Relaxed structures: amorphous Si91Al9 oxynitride with 90% N

A learned potential made each cell by melting and quenching, and DFT then relaxed it at 0 K.

A cell of the glass, with its volume free (Al4N52O6Si39), relaxed in r2SCAN+rVV10:
101
Lattice="10.2997 0 0 0 10.2997 0 0 0 10.2997" pbc="T T T"
N 0.331 0.883 0.039
N 5.293 4.725 0.156
Si 3.858 5.894 0.282
Si 8.791 5.166 0.416
N 9.975 6.505 0.402
N 5.567 9.614 0.358
Al 1.82 3.832 0.472
O 7.652 1.63 0.697
N 9.85 3.723 0.681
Si 6.283 0.746 1.031
N 2.396 5.565 0.987
O 4.611 7.118 0.976
N 5.074 2.152 1.067
N 2.213 2.309 1.507
Si 4.717 8.631 1.489
O 3.177 9.184 1.532
Si 0.943 1.212 1.555
Si 0.956 6.249 1.605
N 7.609 4.918 1.753
Al 5.865 3.981 1.935
Si 3.699 2.318 2.303
N 6.806 0.173 2.516
Si 9.998 3.675 2.539
N 1.075 10.229 2.639
N 10.012 1.967 2.674
N 4.05 3.95 2.736
N 0.953 4.817 2.662
Si 2.081 8.93 2.675
N 1.312 7.477 2.753
Al 8.057 1.369 3.073
N 9.175 6.804 3.057
N 5.215 8.352 3.085
Si 8.117 5.621 3.242
Si 2.624 4.716 3.391
N 6.668 2.701 3.641
N 3.939 1.265 3.68
Si 6.426 9.403 3.742
Si 0.229 0.727 3.913
Si 0.138 7.151 4.009
N 9.053 4.128 4.06
O 2.984 8.963 4.198
N 8.965 0.321 4.289
N 3.284 6.206 4.278
Si 4.217 7.646 4.287
Si 5.4 1.769 4.539
N 6.901 5.512 4.523
N 7.477 8.329 4.559
N 1.897 3.711 4.667
Si 7.366 3.825 4.789
Si 3.083 0.264 4.876
N 5.981 0.192 5.048
N 1.465 0.67 5.061
N 10.229 8.349 5.226
Si 8.758 9.245 5.234
N 0.709 5.999 5.349
Si 0.133 4.164 5.422
Si 6.778 7.021 5.448
N 4.728 2.916 5.699
N 5.153 7.81 5.712
Si 2.451 6.133 5.809
Si 3.024 3.331 5.897
N 10.1 2.432 5.961
Si 5.345 9.517 6.347
N 7.26 3.09 6.36
N 3.824 0.053 6.458
Si 1.011 1.397 6.537
Si 0.475 7.393 6.536
N 2.929 4.821 6.73
N 2.174 7.51 6.843
N 8.42 9.543 6.824
N 9.441 4.482 6.906
N 7.647 6.875 6.91
N 2.433 2.199 7.016
Si 8.838 2.849 7.074
Si 5.706 3.201 7.12
N 0.564 0.245 7.711
Si 8.746 5.791 7.699
Si 3.602 1.208 7.786
N 6.152 9.43 7.826
N 5.391 4.719 7.893
Si 7.577 8.388 7.94
N 10.043 6.89 7.985
Si 9.168 0.077 8.057
Si 3.63 4.859 8.228
N 8.721 1.766 8.38
N 5.044 2.106 8.355
Si 2.636 7.756 8.499
O 3.86 8.748 8.781
N 3.377 6.314 8.992
O 2.833 0.672 9.132
Si 6.289 5.609 9.15
Si 1.33 0.021 9.227
N 7.987 5.16 9.172
N 6.355 7.304 9.175
Si 5.422 8.716 9.171
N 8.806 8.992 9.181
N 3.1 3.669 9.417
N 1.35 8.552 9.433
Si 10.064 7.799 9.471
Si 4.634 3.026 9.842
Al 9.147 2.052 10.139

A cell of the glass, with its volume free (Al4N54O5Si40), relaxed in r2SCAN+rVV10:
103
Lattice="10.404 0 0 0 10.404 0 0 0 10.404" pbc="T T T"
Si 8.616 6.846 0.01
N 9.363 8.416 0.004
N 4.378 9.961 0.025
N 2.467 1.654 0.083
N 0.706 4.157 0.222
Si 6.441 2.071 0.412
N 4.296 7.214 0.394
N 7.024 6.787 0.608
Si 2.136 3.255 0.726
Al 8.595 10.316 1.021
N 6.734 0.582 1.201
N 10.374 0.862 1.248
N 5.282 3.28 1.401
N 9.188 6.017 1.395
O 1.424 8.096 1.509
Si 0.036 4.942 1.598
Si 5.272 10.16 1.631
Si 4.559 7.223 2.125
Si 7.485 6.103 2.204
N 1.571 5.507 2.273
N 2.477 3.078 2.423
N 5.429 8.674 2.54
Si 4.096 2.501 2.55
N 5.572 5.944 2.591
Si 0.351 0.185 2.728
N 4.268 0.797 2.662
Si 5.788 4.304 2.836
N 7.487 4.379 2.77
Si 1.628 7.104 2.751
N 9.262 9.638 2.76
N 10.227 3.829 2.926
O 1.869 10.081 3.087
O 8.365 1.68 3.357
Si 8.669 3.291 3.425
Si 1.48 4.211 3.406
N 3.235 7.385 3.381
N 7.788 7.335 3.479
Si 9.307 8.152 3.722
N 0.279 7.13 3.835
Si 3.154 0.29 3.891
N 4.814 3.337 3.872
Si 6.459 8.37 3.957
O 0.166 0.978 4.225
Si 8.617 0.203 4.335
N 6.984 9.908 4.428
Si 3.874 8.032 4.811
N 2.731 1.687 4.89
N 8.476 3.624 5.098
N 1.588 4.876 5.062
N 9.471 9.128 5.099
N 3.597 9.651 5.22
Si 4.236 2.634 5.333
Si 0.514 6.271 5.316
N 5.436 7.641 5.33
Si 1.176 1.253 5.546
Si 6.632 0.387 5.855
N 5.258 1.419 5.865
Si 8.039 5.004 5.89
N 8.22 0.986 5.958
Si 8.94 2.454 6.231
N 9.374 6.034 6.156
N 0.275 2.421 6.313
N 1.302 7.482 6.293
Si 0.175 8.882 6.305
Si 4.352 0.174 6.643
N 3.892 3.688 6.559
Si 2.509 4.649 6.57
N 1.159 10.249 6.59
N 6.753 4.97 6.899
O 7.517 7.697 6.867
Si 6 8.116 7.029
N 5.821 9.798 7.05
N 3.382 6.032 7.165
Al 4.982 5.011 7.35
Si 8.831 7.024 7.525
Si 2.268 7.154 7.75
N 8.828 3.174 7.815
N 9.764 8.454 7.752
Si 0.269 3.077 7.878
N 1.394 4.322 7.897
N 3.33 0.737 7.977
Si 2.047 10.007 8.033
N 3.024 8.604 8.253
N 5.487 7.651 8.629
Al 7.543 4.445 8.697
N 8.594 6.055 8.897
Si 9.533 9.472 9.066
N 0.123 2.003 9.157
Si 8.797 1.997 9.218
N 1.469 6.691 9.239
N 5.659 4.938 9.28
N 8.508 0.332 9.437
N 0.946 9.862 9.411
Si 1.686 5.028 9.472
Si 3.865 1.04 9.62
N 5.117 2.171 9.638
Si 4.227 8.474 9.559
Si 5.712 6.56 9.962
N 7.708 2.96 10.106
Si 4.718 3.793 10.13
N 3.133 4.298 10.172
Si 0.906 0.996 10.277
Al 0.864 8.082 10.314
